Relaxed structures from a DFT study of Ni on Si's site at the 30° Shockley partial in Si (Fd-3m)

They can include metastable forms and reference structures, such as a clean host or a free molecule. Learned potentials proposed many of the starting structures, and made any amorphous part.

The defect in the dipole's cell (NiSi575, charge -1, net moment 1 μB), relaxed in r2SCAN:
576
Lattice="20.5541 -18.8822 0.9265 19.5229 18.8822 -0.7957 0 0 15.3992" pbc="T T T"
Si 11.983 6.655 -0.265
Si 11.989 9.036 -0.311
Si 27.568 9.817 -0.275
Si 25.387 6.659 -0.186
Si 25.364 9.01 -0.191
Si 14.231 9.813 -0.198
Si 14.255 12.18 -0.178
Si 16.551 3.532 -0.082
Si 23.231 3.524 -0.074
Si 16.499 5.888 -0.148
Si 23.175 5.876 -0.128
Si 18.726 6.666 -0.122
Si 18.706 9.023 -0.138
Si 20.931 9.804 -0.137
Si 20.939 12.161 -0.108
Si 23.159 12.946 -0.137
Si 16.498 12.954 -0.116
Si 23.193 15.303 -0.07
Si 21.022 2.738 -0.044
Si 16.556 15.314 -0.045
Si 18.798 16.106 -0.021
Si 12.38 -0.411 0.142
Si 18.921 -0.399 0.086
Si 14.552 0.39 0.071
Si 21.128 0.384 0.065
Si 12.423 -2.78 0.266
Si 25.743 -2.758 0.277
Si 28.091 -6.653 0.42
Si 10.288 -6.038 0.43
Si 10.284 -3.729 0.434
Si 8.049 -6.732 0.549
Si 30.325 -5.837 0.533
Si 30.324 -3.453 0.475
Si 5.877 -2.774 0.666
Si 32.592 -2.726 0.84
Si 5.951 -0.392 0.845
Si 3.787 0.41 0.934
Si 39.537 -0.407 1.055
Si 37.34 0.394 1.099
Si 4.062 2.765 1.159
Si 6.33 3.532 1.243
Si 32.797 -0.38 1.26
Si 6.375 5.898 1.322
Si 33.101 3.595 1.413
Si 33.126 5.935 1.464
Si 8.624 6.652 1.524
Si 30.892 2.85 1.618
Si 28.7 6.693 1.582
Si 28.687 9.035 1.616
Si 10.877 9.84 1.593
Si 9.186 -0.625 1.716
Si 10.949 2.696 1.684
Si 26.565 3.487 1.737
Si 13.134 5.883 1.687
Si 26.511 5.854 1.712
Si 15.356 9.031 1.74
Si 24.255 9.794 1.742
Si 13.173 3.519 1.766
Si 19.843 5.879 1.811
Si 15.367 6.668 1.763
Si 22.061 6.66 1.797
Si 22.038 9.014 1.784
Si 17.589 9.809 1.784
Si 24.254 12.144 1.769
Si 17.605 12.169 1.811
Si 19.836 12.952 1.826
Si 28.788 -0.404 1.921
Si 17.68 2.743 1.867
Si 24.351 2.735 1.851
Si 19.898 3.524 1.869
Si 19.886 15.31 1.896
Si 22.112 16.106 1.878
Si 15.598 -0.4 2.045
Si 22.257 -0.405 1.996
Si 11.246 0.368 2.039
Si 17.804 0.39 2.008
Si 24.454 0.383 1.972
Si 17.954 -16.12 2.081
Si 20.182 -15.322 2.07
Si 20.235 -12.965 2.145
Si 20.176 -3.539 2.122
Si 15.725 -2.755 2.131
Si 22.392 -2.757 2.132
Si 15.814 -12.165 2.194
Si 22.465 -12.18 2.166
Si 15.818 -9.816 2.223
Si 22.484 -9.82 2.199
Si 18.034 -9.03 2.19
Si 18.013 -6.677 2.181
Si 24.707 -6.679 2.233
Si 13.569 -5.911 2.239
Si 20.23 -5.893 2.175
Si 13.527 -3.556 2.192
Si 26.901 -3.529 2.241
Si 30.855 0.592 2.242
Si 11.385 -9.076 2.337
Si 24.717 -9.04 2.251
Si 26.938 -5.89 2.318
Si 9.17 -2.885 2.325
Si 29.13 -2.713 2.336
Si 29.2 -9.847 2.412
Si 11.374 -6.736 2.364
Si 31.451 -6.662 2.483
Si 6.942 -5.958 2.492
Si 6.961 -3.619 2.541
Si 33.7 -5.905 2.669
Si 33.746 -3.541 2.74
Si 7.255 0.366 2.695
Si 36.012 -2.775 2.817
Si 2.713 -0.406 2.85
Si 0.522 0.398 2.898
Si 36.279 -0.418 3.024
Si 34.111 0.38 3.103
Si 7.476 2.707 3.151
Si 34.192 2.76 3.288
Si 32.023 6.709 3.409
Si 9.746 3.435 3.54
Si 29.786 3.704 3.511
Si 9.751 5.828 3.484
Si 29.784 6.013 3.524
Si 11.992 9.031 3.546
Si 11.987 6.651 3.587
Si 25.399 6.654 3.647
Si 25.371 9.009 3.649
Si 27.582 9.803 3.568
Si 14.317 2.738 3.734
Si 27.648 2.753 3.691
Si 16.494 5.883 3.704
Si 23.183 5.878 3.719
Si 18.722 6.664 3.729
Si 18.706 9.022 3.712
Si 14.231 9.814 3.656
Si 20.931 9.805 3.713
Si 14.253 12.182 3.68
Si 20.944 12.163 3.74
Si 23.167 12.95 3.71
Si 16.496 12.954 3.741
Si 27.694 0.386 3.834
Si 21.027 2.739 3.803
Si 16.545 3.525 3.772
Si 23.236 3.525 3.773
Si 16.549 15.313 3.816
Si 23.214 15.308 3.775
Si 18.789 16.105 3.836
Si 18.949 -0.397 3.93
Si 25.519 -0.402 3.934
Si 21.149 0.386 3.914
Si 21.271 -16.116 3.987
Si 16.876 -15.318 4.031
Si 23.514 -15.321 4.017
Si 19.055 -2.751 4.036
Si 12.228 -0.429 4.049
Si 14.443 0.387 3.955
Si 16.913 -12.962 4.101
Si 23.573 -12.962 4.094
Si 19.132 -12.174 4.079
Si 19.143 -9.817 4.112
Si 21.367 -9.034 4.121
Si 21.349 -6.677 4.11
Si 16.902 -5.894 4.107
Si 23.575 -5.898 4.143
Si 16.848 -3.541 4.057
Si 23.524 -3.542 4.08
Si 12.416 -2.776 4.123
Si 25.744 -2.749 4.127
Si 25.816 -12.186 4.164
Si 12.506 -9.841 4.234
Si 25.842 -9.818 4.19
Si 14.711 -9.033 4.158
Si 14.692 -6.683 4.153
Si 28.083 -9.037 4.311
Si 28.091 -6.658 4.268
Si 10.245 -5.919 4.286
Si 10.226 -3.557 4.297
Si 30.341 -3.455 4.316
Si 8.046 -6.732 4.397
Si 30.332 -5.841 4.37
Si 5.918 -2.793 4.509
Si 6.129 -0.43 4.633
Si 32.629 -2.737 4.662
Si 3.92 0.392 4.739
Si 30.924 0.604 4.699
Si 39.494 -0.408 4.945
Si 32.981 -0.402 5.005
Si 37.303 0.395 5.002
Si 4.08 2.756 4.999
Si 6.344 3.522 5.077
Si 33.129 3.609 5.234
Si 6.383 5.891 5.164
Si 30.928 2.861 5.344
Si 33.137 5.947 5.31
Si 8.629 6.651 5.371
Si 10.874 9.849 5.443
Si 10.921 2.682 5.55
Si 13.125 5.873 5.544
Si 28.694 6.724 5.484
Si 28.686 9.058 5.49
Si 13.158 3.504 5.623
Si 26.541 3.544 5.614
Si 26.498 5.896 5.578
Si 15.361 6.661 5.614
Si 22.065 6.66 5.644
Si 15.354 9.025 5.591
Si 22.038 9.013 5.632
Si 17.589 9.805 5.635
Si 24.255 9.792 5.585
Si 24.25 12.141 5.62
Si 28.982 -0.359 5.689
Si 17.687 2.745 5.715
Si 24.344 2.744 5.708
Si 19.903 3.525 5.719
Si 19.847 5.88 5.659
Si 17.61 12.164 5.661
Si 19.841 12.951 5.674
Si 19.894 15.309 5.741
Si 22.123 16.106 5.72
Si 17.833 0.392 5.84
Si 17.952 -16.117 5.941
Si 20.18 -15.319 5.927
Si 15.635 -0.399 5.856
Si 22.246 -0.401 5.867
Si 24.44 0.39 5.851
Si 20.234 -12.96 5.998
Si 15.823 -12.157 6.04
Si 22.464 -12.172 6.02
Si 18.038 -9.026 6.042
Si 18.015 -6.673 6.035
Si 20.232 -5.89 6.029
Si 13.535 -3.556 6.042
Si 20.178 -3.535 5.975
Si 15.733 -2.754 5.975
Si 22.394 -2.754 5.987
Si 11.09 0.349 5.989
Si 15.822 -9.808 6.074
Si 22.487 -9.812 6.05
Si 24.721 -9.03 6.103
Si 24.717 -6.666 6.083
Si 13.577 -5.909 6.083
Si 26.919 -3.505 6.087
Si 11.388 -9.07 6.164
Si 11.38 -6.733 6.166
Si 26.951 -5.873 6.164
Si 29.156 -2.686 6.161
Si 29.2 -9.848 6.263
Si 31.443 -6.65 6.338
Si 6.937 -5.964 6.346
Si 9.144 -2.875 6.303
Si 6.944 -3.625 6.42
Si 33.692 -5.898 6.524
Si 33.731 -3.53 6.605
Si 7.09 0.395 6.649
Si 35.995 -2.767 6.674
Si 2.776 -0.405 6.652
Si 0.582 0.398 6.714
Si 36.165 -0.402 6.913
Si 9.14 -0.622 6.959
Si 33.965 0.42 7.004
Si 7.446 2.726 7.022
Si 34.16 2.783 7.145
Si 29.846 3.561 7.34
Si 9.744 5.836 7.339
Si 32.029 6.718 7.257
Si 9.731 3.446 7.397
Si 29.827 5.915 7.362
Si 11.981 6.659 7.439
Si 11.987 9.043 7.398
Si 27.569 9.821 7.424
Si 27.66 2.771 7.53
Si 25.383 6.676 7.507
Si 25.362 9.022 7.503
Si 14.231 9.814 7.503
Si 14.254 12.181 7.526
Si 27.845 0.426 7.62
Si 14.332 2.738 7.58
Si 16.552 3.532 7.62
Si 23.232 3.526 7.63
Si 16.5 5.889 7.553
Si 23.176 5.88 7.573
Si 18.727 6.666 7.579
Si 18.707 9.023 7.563
Si 20.932 9.804 7.563
Si 20.94 12.161 7.592
Si 23.161 12.944 7.563
Si 16.498 12.954 7.586
Si 23.194 15.302 7.63
Si 25.639 -0.386 7.746
Si 21.024 2.739 7.657
Si 16.556 15.314 7.659
Si 18.799 16.106 7.68
Si 21.287 -16.115 7.833
Si 12.379 -0.411 7.843
Si 18.932 -0.395 7.797
Si 14.551 0.39 7.774
Si 21.143 0.387 7.786
Si 16.861 -15.317 7.885
Si 23.527 -15.322 7.859
Si 23.58 -12.961 7.939
Si 19.131 -12.172 7.932
Si 16.847 -3.535 7.91
Si 23.541 -3.528 7.929
Si 19.057 -2.749 7.891
Si 16.909 -12.959 7.953
Si 25.822 -12.188 8.009
Si 19.147 -9.814 7.963
Si 25.846 -9.817 8.038
Si 14.709 -9.032 8.009
Si 21.371 -9.028 7.972
Si 14.685 -6.682 8.007
Si 21.36 -6.67 7.96
Si 16.896 -5.889 7.96
Si 23.586 -5.886 7.993
Si 12.423 -2.779 7.966
Si 25.767 -2.736 7.977
Si 12.495 -9.819 8.085
Si 28.089 -6.647 8.122
Si 10.289 -6.037 8.13
Si 10.284 -3.728 8.133
Si 28.083 -9.03 8.16
Si 8.049 -6.729 8.248
Si 30.323 -5.817 8.224
Si 30.322 -3.424 8.179
Si 5.878 -2.776 8.367
Si 32.602 -2.715 8.527
Si 5.95 -0.393 8.545
Si 3.785 0.41 8.636
Si 39.548 -0.407 8.76
Si 37.356 0.396 8.809
Si 32.846 -0.372 8.929
Si 4.062 2.766 8.86
Si 6.331 3.534 8.944
Si 6.376 5.901 9.023
Si 33.117 3.614 9.109
Si 33.137 5.951 9.163
Si 8.625 6.658 9.225
Si 30.905 2.899 9.302
Si 28.704 6.715 9.295
Si 28.69 9.052 9.321
Si 10.869 9.867 9.296
Si 9.184 -0.625 9.416
Si 10.949 2.696 9.384
Si 13.134 5.884 9.387
Si 26.504 5.907 9.418
Si 15.355 9.033 9.442
Si 24.256 9.794 9.445
Si 13.173 3.519 9.467
Si 26.549 3.562 9.455
Si 19.845 5.879 9.512
Si 15.367 6.67 9.463
Si 22.063 6.661 9.499
Si 22.039 9.014 9.485
Si 17.589 9.81 9.485
Si 24.255 12.143 9.471
Si 17.605 12.17 9.513
Si 19.836 12.953 9.527
Si 28.832 -0.329 9.63
Si 17.683 2.744 9.567
Si 24.362 2.744 9.553
Si 19.901 3.525 9.572
Si 19.885 15.31 9.598
Si 22.112 16.105 9.579
Si 15.6 -0.399 9.746
Si 22.321 -0.391 9.706
Si 11.244 0.368 9.739
Si 17.806 0.391 9.711
Si 24.546 0.395 9.693
Si 17.96 -16.117 9.784
Si 20.186 -15.319 9.771
Si 20.239 -12.961 9.846
Si 20.194 -3.527 9.824
Si 15.727 -2.753 9.832
Si 22.416 -2.744 9.84
Si 30.917 0.636 9.841
Si 15.824 -12.154 9.894
Si 22.469 -12.174 9.867
Si 15.826 -9.805 9.923
Si 22.49 -9.813 9.9
Si 18.041 -9.022 9.891
Si 18.023 -6.668 9.882
Si 24.718 -6.664 9.935
Si 13.572 -5.906 9.94
Si 20.241 -5.883 9.877
Si 13.529 -3.553 9.892
Si 26.92 -3.499 9.949
Si 11.389 -9.066 10.04
Si 24.722 -9.028 9.952
Si 26.948 -5.866 10.02
Si 9.17 -2.886 10.025
Si 29.136 -2.652 10.039
Si 29.199 -9.838 10.115
Si 11.377 -6.729 10.065
Si 31.436 -6.622 10.196
Si 6.943 -5.96 10.194
Si 6.961 -3.62 10.242
Si 33.695 -5.896 10.367
Si 33.736 -3.534 10.443
Si 7.254 0.366 10.395
Si 36.006 -2.772 10.516
Si 2.713 -0.407 10.555
Si 0.522 0.398 10.606
Si 36.278 -0.417 10.727
Si 34.107 0.378 10.807
Si 7.476 2.708 10.851
Si 34.188 2.756 10.987
Si 32.032 6.718 11.11
Si 9.746 3.437 11.239
Si 29.801 3.717 11.215
Si 9.751 5.83 11.183
Si 29.797 6.022 11.229
Si 11.988 9.04 11.242
Si 11.986 6.657 11.284
Si 27.583 9.804 11.276
Si 14.318 2.738 11.433
Si 27.656 2.799 11.369
Si 16.495 5.884 11.403
Si 23.185 5.878 11.421
Si 18.722 6.665 11.429
Si 25.399 6.663 11.365
Si 18.706 9.022 11.411
Si 25.37 9.014 11.359
Si 14.229 9.82 11.354
Si 20.931 9.805 11.413
Si 14.247 12.189 11.38
Si 20.945 12.163 11.44
Si 23.168 12.948 11.411
Si 16.492 12.957 11.441
Si 21.034 2.74 11.504
Si 16.545 3.526 11.471
Si 23.243 3.524 11.477
Si 16.542 15.316 11.516
Si 23.215 15.307 11.475
Si 18.783 16.106 11.536
Si 18.965 -0.395 11.625
Si 21.171 0.388 11.609
Si 27.884 0.474 11.634
Si 21.272 -16.115 11.69
Si 16.872 -15.318 11.731
Si 23.515 -15.319 11.718
Si 19.061 -2.749 11.734
Si 12.226 -0.429 11.748
Si 25.67 -0.356 11.672
Si 14.44 0.387 11.653
Si 16.914 -12.962 11.801
Si 23.576 -12.958 11.795
Si 19.134 -12.171 11.78
Si 19.148 -9.812 11.813
Si 21.373 -9.024 11.821
Si 21.363 -6.665 11.811
Si 16.905 -5.891 11.806
Si 23.591 -5.877 11.845
Si 16.853 -3.538 11.756
Si 23.562 -3.516 11.787
Si 12.416 -2.775 11.823
Si 25.818 -12.179 11.865
Si 12.512 -9.835 11.935
Si 25.847 -9.809 11.891
Si 14.715 -9.028 11.859
Si 14.695 -6.68 11.853
Si 25.791 -2.712 11.851
Si 28.085 -9.02 12.012
Si 28.097 -6.635 11.974
Si 10.245 -5.918 11.988
Si 10.225 -3.556 11.997
Si 8.046 -6.731 12.101
Si 30.316 -5.771 12.085
Si 30.305 -3.35 12.077
Si 5.918 -2.793 12.209
Si 6.13 -0.43 12.333
Si 30.801 0.51 12.252
Si 32.619 -2.727 12.364
Si 3.922 0.392 12.44
Si 39.483 -0.407 12.65
Si 32.917 -0.392 12.682
Si 37.288 0.395 12.711
Si 4.081 2.757 12.699
Si 6.344 3.523 12.776
Si 33.094 3.572 12.929
Si 6.384 5.892 12.863
Si 30.901 2.761 13.024
Si 33.123 5.918 13.008
Si 8.63 6.653 13.069
Si 10.872 9.857 13.138
Si 10.921 2.682 13.248
Si 13.125 5.873 13.239
Si 28.699 6.708 13.192
Si 28.689 9.046 13.195
Si 13.158 3.504 13.32
Si 26.559 3.522 13.326
Si 26.505 5.877 13.288
Si 15.36 6.663 13.312
Si 22.064 6.66 13.344
Si 15.353 9.026 13.288
Si 22.038 9.013 13.333
Si 17.588 9.805 13.333
Si 24.255 9.791 13.293
Si 24.25 12.141 13.324
Ni 29.037 -0.293 13.409
Si 17.687 2.745 13.412
Si 24.354 2.738 13.411
Si 19.903 3.525 13.417
Si 19.846 5.88 13.359
Si 17.609 12.165 13.359
Si 19.84 12.951 13.373
Si 19.892 15.309 13.439
Si 22.121 16.106 13.419
Si 17.832 0.392 13.529
Si 24.47 0.384 13.547
Si 17.946 -16.117 13.642
Si 20.176 -15.318 13.627
Si 15.634 -0.4 13.55
Si 22.267 -0.401 13.56
Si 20.235 -12.959 13.698
Si 15.811 -12.172 13.74
Si 22.465 -12.167 13.719
Si 22.493 -9.805 13.75
Si 18.033 -9.031 13.742
Si 18.013 -6.677 13.734
Si 20.231 -5.892 13.727
Si 13.535 -3.558 13.741
Si 20.181 -3.536 13.672
Si 15.732 -2.755 13.672
Si 22.398 -2.754 13.683
Si 11.09 0.349 13.688
Si 15.817 -9.819 13.773
Si 24.727 -9.016 13.802
Si 24.733 -6.647 13.785
Si 13.576 -5.911 13.783
Si 26.981 -3.451 13.81
Si 11.387 -9.074 13.865
Si 11.379 -6.736 13.867
Si 26.968 -5.834 13.87
Si 29.201 -9.844 13.96
Si 31.436 -6.639 14.031
Si 6.937 -5.963 14.048
Si 9.144 -2.875 14.003
Si 29.185 -2.484 13.967
Si 6.944 -3.625 14.12
Si 33.685 -5.891 14.226
Si 33.722 -3.524 14.305
Si 7.091 0.395 14.348
Si 35.984 -2.765 14.375
Si 2.774 -0.405 14.351
Si 0.579 0.398 14.413
Si 36.118 -0.398 14.612
Si 9.142 -0.622 14.659
Si 33.896 0.415 14.703
Si 7.447 2.726 14.721
Si 34.141 2.773 14.843
Si 29.833 3.479 15.031
Si 9.744 5.835 15.036
Si 32.016 6.692 14.954
Si 9.731 3.445 15.095
Si 29.823 5.855 15.061
Si 27.833 0.224 15.233
Si 27.668 2.626 15.206
Si 14.331 2.738 15.278
Si 21.285 -16.116 15.531
Si 25.599 -0.412 15.48
Si 16.846 -15.325 15.584
Si 23.525 -15.322 15.557
Si 23.579 -12.962 15.637
Si 19.124 -12.179 15.63
Si 16.841 -3.54 15.607
Si 23.525 -3.546 15.628
Si 19.05 -2.753 15.585
Si 16.901 -12.968 15.652
Si 25.821 -12.189 15.707
Si 19.142 -9.822 15.662
Si 25.845 -9.819 15.736
Si 14.701 -9.044 15.708
Si 21.365 -9.036 15.671
Si 14.68 -6.691 15.705
Si 21.352 -6.68 15.658
Si 16.891 -5.895 15.657
Si 23.576 -5.899 15.691
Si 12.488 -9.839 15.783
Si 28.082 -9.034 15.858
